Relaxed structures: R-3m Ca2AsI(10-14) on Fdd2 Ba3P4(100)

3 cells of Ca2AsI(10-14) on 2 of Ba3P4(100), with [12-3-1] along [011]; the film is strained by −0.6% and −3.6% in the plane and +1.2% along its normal. The learned potential PET-MAD placed the film on the substrate, for up to three pairs of terminations. DFT then relaxed up to 6 Å on each side of the interface, with the rest of the substrate held and the rest of the film rigid, and the same atoms of each slab alone.

The interface (18 As, 36 Ba, 36 Ca, 18 I and 48 P atoms), relaxed in r2SCAN+rVV10:
156
Lattice="-3.0919 9.1085 0 -12.3677 0 0 0 0 53.76" pbc="T T F"
P -7.465 2.938 6.82
P -1.282 2.938 6.82
P -13.47 4.742 7.951
P -7.286 4.742 7.951
Ba -10.346 3.933 8.144
Ba -4.162 3.933 8.144
Ba -13.458 7.509 9.048
Ba -7.274 7.509 9.048
Ba -7.375 1.709 9.503
Ba -1.192 1.709 9.503
P -7.915 4.696 10.228
P -1.731 4.696 10.228
P -10.546 1.351 10.359
P -4.363 1.351 10.359
P -9.56 6.134 10.735
P -3.377 6.134 10.735
P -9.247 0.003 11.561
P -3.063 0.003 11.561
Ba -12.313 5.976 12.574
Ba -6.129 5.976 12.574
Ba -12.365 0 12.667
Ba -6.181 0 12.667
Ba -9.222 3.077 12.744
Ba -3.039 3.077 12.744
P -12.406 9.052 13.82
P -6.222 9.052 13.82
P -12.238 3.161 14.102
P -6.054 3.161 14.102
P -13.784 7.716 14.938
P -7.6 7.716 14.938
P -10.86 4.498 15.219
P -4.676 4.498 15.219
Ba -10.768 7.631 16.295
Ba -4.585 7.631 16.295
Ba -13.911 4.554 16.373
Ba -7.727 4.554 16.373
Ba -10.768 1.478 16.45
Ba -4.585 1.478 16.45
P -10.86 4.611 17.526
P -4.676 4.611 17.526
P -7.6 1.393 17.808
P -1.416 1.393 17.808
P -12.238 5.947 18.644
P -6.054 5.947 18.644
P -6.222 0.056 18.925
P -0.038 0.056 18.925
Ba -9.222 6.032 20.001
Ba -3.039 6.032 20.001
Ba -9.273 0 20.079
Ba -3.089 0 20.079
Ba -12.314 3.077 20.156
Ba -6.13 3.077 20.156
P -9.314 9.052 21.232
P -3.13 9.052 21.232
P -9.146 3.161 21.513
P -2.962 3.161 21.513
P -10.692 7.716 22.35
P -4.508 7.716 22.35
P -7.768 4.498 22.631
P -1.584 4.498 22.631
Ba -7.632 7.532 23.675
Ba -13.882 7.626 23.667
Ba -7.717 1.477 23.801
Ba -1.5 1.486 23.809
Ba -4.632 4.543 23.785
Ba -10.773 4.532 23.861
P -1.588 4.643 24.919
P -4.516 1.346 24.972
P -7.64 4.494 25.017
P -10.73 1.473 25.204
P -2.977 5.977 26.086
P -3.232 0.139 26.247
P -12.546 9.085 26.16
P -9.037 5.653 26.297
Ba -9.492 8.652 26.961
Ba -0.122 0.141 27.438
Ba -2.908 3.082 27.466
Ba -12.368 5.783 27.47
Ba -6.056 6.144 27.547
Ba -8.746 2.725 27.738
P -12.474 8.787 28.441
P -3.897 0.33 28.465
P -5.435 1.917 28.609
P -14.058 7.666 29.462
Ca -11.637 2.733 30.889
As -5.711 5.851 30.897
Ca -5.763 8.716 30.949
As -15.2 8.998 31.041
As -8.813 2.851 31.075
Ca -5.875 2.896 31.245
Ca -8.524 5.619 31.236
I -2.504 2.852 31.274
Ca -12.149 9.078 31.318
I -11.681 5.793 31.381
Ca -2.855 6.002 31.419
I -8.917 8.701 31.497
Ca -5.563 5.681 33.948
Ca -8.646 2.653 34.001
Ca -14.846 8.742 34.078
I -11.964 2.834 34.312
As -5.787 2.867 34.261
As -2.714 5.919 34.292
As -12.019 8.937 34.287
I -5.765 8.922 34.289
I -8.828 5.855 34.45
Ca -6.045 0.026 34.589
Ca -2.928 3.058 34.56
Ca -12.199 6.092 34.574
Ca -5.664 2.739 37.205
Ca -2.572 5.776 37.205
Ca -11.848 8.812 37.205
I -8.975 2.936 37.463
As -2.791 2.935 37.461
As -12.067 5.971 37.461
I -5.883 5.972 37.463
I -15.158 9.008 37.463
As -8.975 9.008 37.461
Ca -3.012 0.094 37.717
Ca -12.288 3.13 37.717
Ca -9.196 6.166 37.717
Ca -2.647 2.812 40.37
Ca -11.922 5.848 40.37
Ca -8.83 8.884 40.37
As -12.141 3.008 40.626
I -5.957 3.008 40.628
As -9.049 6.044 40.626
I -2.865 6.044 40.628
I -12.14 9.081 40.628
As -5.957 9.08 40.626
Ca -12.362 0.167 40.882
Ca -9.27 3.203 40.882
Ca -6.178 6.239 40.882
Ca -11.992 2.883 43.543
Ca -8.9 5.919 43.543
Ca -5.808 8.955 43.543
I -6.023 0.036 43.731
I -2.931 3.072 43.731
I -12.207 6.108 43.731
As -12.212 0.041 43.769
As -9.12 3.077 43.769
As -6.028 6.113 43.769
Ca -9.341 0.231 44.017
Ca -6.249 3.267 44.017
Ca -3.157 6.303 44.017
Ca -8.958 2.931 46.661
Ca -5.866 5.967 46.661
Ca -15.142 9.004 46.661
As -9.177 0.084 46.926
As -6.085 3.12 46.926
As -2.993 6.156 46.926
I -3.031 0.119 47.007
Ca -6.376 0.338 46.969
I -12.306 3.155 47.007
Ca -3.284 3.374 46.969
I -9.214 6.192 47.007
Ca -12.56 6.41 46.969

The strained slab of R-3m Ca2AsI(10-14) alone (18 As, 36 Ca and 18 I atoms), relaxed in r2SCAN+rVV10:
72
Lattice="-3.0919 9.1085 0 -12.3677 0 0 0 0 30.24" pbc="T T F"
Ca -11.628 2.544 7.197
As -8.825 2.797 7.238
I -2.601 2.764 7.158
Ca -8.535 5.58 7.196
I -11.879 5.802 7.161
As -5.731 5.832 7.236
Ca -5.442 8.615 7.193
I -8.785 8.838 7.162
As -15.007 8.869 7.239
Ca -5.954 2.985 7.502
Ca -2.86 6.021 7.501
Ca -12.136 9.059 7.502
Ca -8.657 2.646 10.146
Ca -5.564 5.682 10.145
Ca -14.84 8.718 10.147
I -11.97 2.84 10.44
As -5.783 2.836 10.392
I -8.879 5.877 10.441
As -2.691 5.873 10.392
As -11.968 8.909 10.392
I -5.786 8.914 10.439
Ca -2.914 3.03 10.619
Ca -12.189 6.066 10.618
Ca -9.098 9.102 10.618
Ca -5.637 2.704 13.28
Ca -2.545 5.74 13.28
Ca -11.821 8.776 13.28
I -8.947 2.9 13.538
As -2.764 2.9 13.536
As -12.039 5.936 13.536
I -5.855 5.936 13.538
I -15.131 8.972 13.538
As -8.947 8.972 13.536
Ca -2.985 0.058 13.792
Ca -12.26 3.095 13.792
Ca -9.168 6.131 13.792
Ca -2.619 2.776 16.445
Ca -11.895 5.813 16.445
Ca -8.803 8.849 16.445
As -12.113 2.972 16.701
I -5.929 2.973 16.703
As -9.021 6.009 16.701
I -2.837 6.009 16.703
I -12.113 9.045 16.703
As -5.93 9.045 16.701
Ca -12.334 0.131 16.957
Ca -9.242 3.167 16.957
Ca -6.151 6.203 16.957
Ca -11.964 2.847 19.619
Ca -8.872 5.883 19.619
Ca -5.78 8.919 19.619
As -12.184 0.005 19.844
I -5.995 0 19.806
As -9.092 3.041 19.844
I -2.903 3.036 19.806
I -12.179 6.072 19.806
As -6 6.077 19.844
Ca -9.313 0.196 20.092
Ca -6.222 3.232 20.092
Ca -3.13 6.268 20.092
Ca -8.93 2.896 22.736
Ca -5.838 5.932 22.736
Ca -15.114 8.968 22.736
As -9.149 0.048 23.001
Ca -6.348 0.303 23.044
As -6.057 3.084 23.001
Ca -3.256 3.339 23.044
As -2.965 6.121 23.001
Ca -12.532 6.375 23.044
I -3.003 0.084 23.082
I -12.279 3.12 23.082
I -9.187 6.156 23.082
